Relaxed structures from a DFT study of the aqueous equilibrium [TiO(OH)4]²⁻ + C2H4O3 ⇌ [TiO(C2H2O3)(OH)2]²⁻ + 2 H2O; ligand, in any protonation state: glycolate

They can include metastable forms and fragments. Learned potentials proposed many of the starting structures.

A dissolved species (2 C, 4 H, 6 O and 1 Ti atoms, charge -2, singlet), relaxed in B3LYP-D4 in a continuum of water:
13
pbc="F F F"
Ti 0.325 0.653 1.005
O -0.611 -0.988 0.491
C -0.418 -1.575 -0.759
C 0.42 -0.664 -1.655
O 0.829 0.405 -1.073
O 0.668 -0.967 -2.838
H -1.377 -1.777 -1.277
H 0.112 -2.547 -0.689
O -0.764 0.86 2.578
O 1.855 0.334 1.652
O 0.138 2.519 0.494
H -1.713 0.987 2.426
H 0.535 2.762 -0.355

A dissolved species (2 C, 6 H, 7 O and 1 Ti atoms, charge -2, singlet), relaxed in B3LYP-D4 in a continuum of water:
16
pbc="F F F"
Ti 0.221 0.51 -1.211
O -0.056 0.649 0.655
C -1.038 0.232 1.551
C -0.8 -1.144 2.202
O 0.133 -1.885 1.765
O -1.576 -1.457 3.14
H -2.035 0.171 1.069
H -1.138 0.959 2.379
O 1.17 -1.482 -0.596
O -0.134 2.362 -1.609
O -1.024 -0.298 -2.008
O 1.939 0.525 -2.149
H 0.82 -1.636 0.338
H 2.094 1.338 -2.65
H 2.131 -1.39 -0.512
H -0.708 2.546 -2.365

A dissolved species (2 C, 4 H, 6 O and 1 Ti atoms, charge -2, singlet), relaxed in B3LYP-D4 in a continuum of water:
13
pbc="F F F"
Ti -0.034 0.392 -1.105
O -0.696 0.817 0.683
C -0.611 -0.098 1.732
C 0.254 -1.294 1.334
O 0.659 -1.261 0.118
O 0.513 -2.203 2.147
H -1.606 -0.494 2.024
H -0.174 0.355 2.644
O 1.739 0.218 -1.883
O -1.183 -0.471 -1.994
O -0.207 2.22 -1.676
H 2.207 -0.6 -1.666
H -0.863 2.419 -2.358

A dissolved species (2 C, 4 H, 6 O and 1 Ti atoms, charge -2, singlet), relaxed in B3LYP-D4 in a continuum of water:
13
pbc="F F F"
Ti 0.354 -0.424 1.003
O -0.125 -0.884 -0.841
C -0.956 -0.064 -1.602
C -1.22 1.253 -0.873
O -1.891 2.163 -1.397
O -0.696 1.312 0.298
H -0.515 0.173 -2.591
H -1.941 -0.533 -1.802
O 1.668 -1.833 1.065
O 1.52 0.94 1.757
O -0.785 -0.975 2.125
H 2.419 -1.733 0.461
H 2.167 0.606 2.395

A dissolved species (2 C, 6 H, 7 O and 1 Ti atoms, charge -2, singlet), relaxed in B3LYP-D4 in a continuum of water:
16
pbc="F F F"
Ti 1.165 -0.705 0.703
O -0.415 0.736 -2.146
C -1.623 0.792 -1.424
C -1.475 1.07 0.077
O -0.339 0.882 0.625
O -2.493 1.453 0.693
H -2.252 1.585 -1.858
H -2.194 -0.154 -1.509
O 0.945 -1.176 -0.918
O 2.542 -1.882 1.315
O -0.119 -1.507 1.913
O 2.319 0.832 0.932
H 0.141 0.006 -1.755
H 2.891 -2.531 0.686
H -0.985 -1.076 1.946
H 1.894 1.675 0.719

A dissolved species (2 C, 4 H, 6 O and 1 Ti atoms, charge -2, singlet), relaxed in B3LYP-D4 in a continuum of water:
13
pbc="F F F"
Ti -0.119 1.047 -0.211
O -0.888 -0.506 0.701
C -0.456 -1.803 0.426
C 0.794 -1.775 -0.453
O 1.144 -0.597 -0.82
O 1.387 -2.824 -0.769
H -0.215 -2.366 1.35
H -1.224 -2.397 -0.112
O -0.886 1.339 -1.687
O -0.979 2.253 1.021
O 1.608 1.944 -0.121
H -1.714 2.782 0.68
H 1.549 2.903 -0.004

A dissolved species with 12 outer waters (2 C, 28 H, 18 O and 1 Ti atoms, charge -2, singlet), relaxed in B3LYP-D4 in a continuum of water:
49
pbc="F F F"
Ti -0.14 0.595 -0.219
O -0.682 0.957 1.649
C -0.702 -0.068 2.604
C 0.098 -1.258 2.097
O 0.547 -1.117 0.907
O 0.271 -2.276 2.8
H -1.731 -0.42 2.811
H -0.273 0.263 3.568
O 1.504 0.266 -1.234
O -1.414 -0.15 -1.049
O -0.204 2.422 -0.655
H 1.79 -0.658 -1.3
H -0.82 2.765 -1.342
O 1.97 3.837 0.105
H 2.672 3.213 -0.188
H 1.141 3.406 -0.231
O 1.395 -3.05 -0.846
H 1.199 -2.386 -0.146
H 0.586 -3.011 -1.401
O -1.144 -2.653 -1.978
H -1.271 -1.712 -1.675
H -1.438 -2.678 -2.9
O -0.844 -2.399 5.314
H -0.773 -3.329 5.573
H -0.445 -2.36 4.412
O -1.975 3.243 -2.663
H -1.873 2.378 -3.136
H -1.587 3.902 -3.258
O 1.24 1.077 -3.793
H 1.368 0.803 -2.843
H 1.43 2.027 -3.804
O -1.53 0.731 -3.665
H -1.56 0.356 -2.751
H -0.563 0.841 -3.825
O 3.671 1.788 -0.754
H 4.084 1.953 -1.614
H 2.89 1.2 -0.951
O 1.124 2.842 2.613
H 0.477 2.185 2.266
H 1.497 3.246 1.799
O -2.084 -4.348 0.063
H -1.246 -4.502 0.55
H -1.817 -3.769 -0.684
O -2.597 2.824 2.007
H -2.11 3.647 2.164
H -1.889 2.143 1.865
O 0.45 -4.635 1.322
H 0.429 -3.843 1.907
H 0.878 -4.291 0.509

A dissolved species with 12 outer waters (2 C, 28 H, 18 O and 1 Ti atoms, charge -2, singlet), relaxed in B3LYP-D4 in a continuum of water:
49
pbc="F F F"
Ti 0.302 -0.158 -0.298
O -0.74 0.586 1.187
C -0.969 -0.159 2.349
C -0.05 -1.376 2.372
O 0.646 -1.526 1.309
O -0.012 -2.145 3.355
H -2.013 -0.524 2.407
H -0.785 0.439 3.261
O 2.14 -0.35 -0.704
O -0.66 -1.235 -1.223
O 0.166 1.543 -1.211
H 2.497 -1.234 -0.952
H -0.75 1.869 -1.327
O 0.354 -3.634 -1.851
H -0.055 -2.748 -1.645
H 0.131 -3.807 -2.777
O 1.924 3.365 -0.234
H 2.658 2.775 0.043
H 1.278 2.742 -0.658
O 2.429 1.362 3.133
H 2.965 1.3 2.314
H 1.667 1.921 2.859
O 2.961 -2.917 -1.413
H 2.052 -3.241 -1.636
H 3.445 -2.929 -2.253
O -1.774 -0.152 -3.454
H -0.979 0.305 -3.806
H -1.411 -0.625 -2.66
O -2.925 -2.048 -0.014
H -2.082 -1.785 -0.474
H -3.381 -2.628 -0.641
O -2.601 1.885 -1.809
H -2.407 1.19 -2.491
H -3.021 2.613 -2.291
O -1.557 -1.599 5.548
H -1.002 -1.8 4.753
H -1.514 -2.402 6.087
O 0.325 2.915 2.057
H -0.116 2.104 1.692
H 0.882 3.224 1.308
O 0.697 1.191 -3.845
H 0.583 1.368 -2.872
H 0.678 2.065 -4.263
O -4.134 0.484 0.11
H -3.62 1.001 -0.547
H -3.736 -0.415 0.077
O 3.693 1.334 0.623
H 4.629 1.215 0.409
H 3.193 0.64 0.101
